MnGaF6 (R-3)

MnGaF6 was built from TiGaF6 (R-3; itself a constructed crystal) by replacing Ti by Mn.

The geometry is from r2SCAN (our DFT code, 500 eV cutoff) under symmetry constraints. Values from PBEsol (our DFT code) and the machine-learned potential PET-OMat-S follow a separate relaxation.

Computing times, on virtual CPUs of a shared AMD EPYC server
Method | k-points | One run
r2SCAN (our DFT code) | 8×8×8 | 72 s on 1 CPU
PBEsol (our DFT code) | 8×8×8 | 48 s on 1 CPU
MVS (VASP) | 8×8×8 | not given
r2SCAN+rVV10 (our DFT code) | 8×8×8 | 61 s on 1 CPU
HSE06 (VASP) | 5×5×5 | not given
PET-OMat-S | n/a | under 1 s on 1 CPU
PBEsol+DMFT (w2dynamics) | 8×8×8 | not given
One run is the wall time to compute the 8-atom cell from scratch, at fixed geometry with those k-points, plus any analysis of its bands, orbitals and charges, which differs between methods. DMFT's k-points and times are for primitive cells, which can have fewer atoms, and one run covers its bands and all the iterations of its loop.

A machine-learned potential finds that this structure, once disturbed, distorts and gains at least 23 meV per atom. Relaxed with PBEsol (GPAW) in place of PBEsol (our DFT code), this cell has proportions that differ by 2%, so its geometry is uncertain. r2SCAN often misses the gap of magnetic compounds like this one. The formation energy's elemental references include antiferromagnetic fcc Mn. The density of states is a broadened average over interpolated bands, and can be 20% or more from the value at the Fermi level itself. Bulk MnGaF6 was computed with parallel spins. At its relaxed geometry under PBEsol, the lower of two antiparallel starts ends about 40 meV per magnetic atom higher, and no other order was tried.

data_MnGaF6
_symmetry_space_group_name_H-M 'R-3'
_symmetry_Int_Tables_number 148
_cell_length_a 5.034
_cell_length_b 5.034
_cell_length_c 13.241
_cell_angle_alpha 90
_cell_angle_beta 90
_cell_angle_gamma 120
loop_
_atom_site_label
_atom_site_fract_x
_atom_site_fract_y
_atom_site_fract_z
F1 0.0547 0.3303 0.0824
Mn1 0 0 0.5
Ga1 0 0 0

Formation energy (eV/atom): r2SCAN gives −2.820, PBEsol gives −2.473
Spin moment per atom (μB): r2SCAN gives 0.50, PBEsol gives 0.50
Volume per atom (Å³): r2SCAN gives 12.11, PBEsol gives 12.49, PET-OMat-S gives 12.77
Density of states at E_F (states/eV per atom): r2SCAN gives 0.43, PBEsol gives 0.38

It has no band gap in r2SCAN, and the states at the Fermi level are mainly Mn d and F p. The hybrid HSE06 in our DFT code has no result, as its electronic state failed the program's own checks. Dynamical mean-field theory (PBEsol+DMFT in w2dynamics; U = 6.8 eV and J = 0.76 eV on Mn d; a static U of 12 eV on F p) describes the paramagnet at 600 K. Such results depend on U and J, and a gap is typically 0.6 eV off. The paramagnet is an insulator, whose states are 73% Mn d just below the gap and 86% just above. It has a gap of about 2.5 eV and unscreened d moments of up to 3.9 μB.

At 0 K, r2SCAN finds it unstable, with imaginary vibration at the zone centre (down to 1369i cm⁻¹).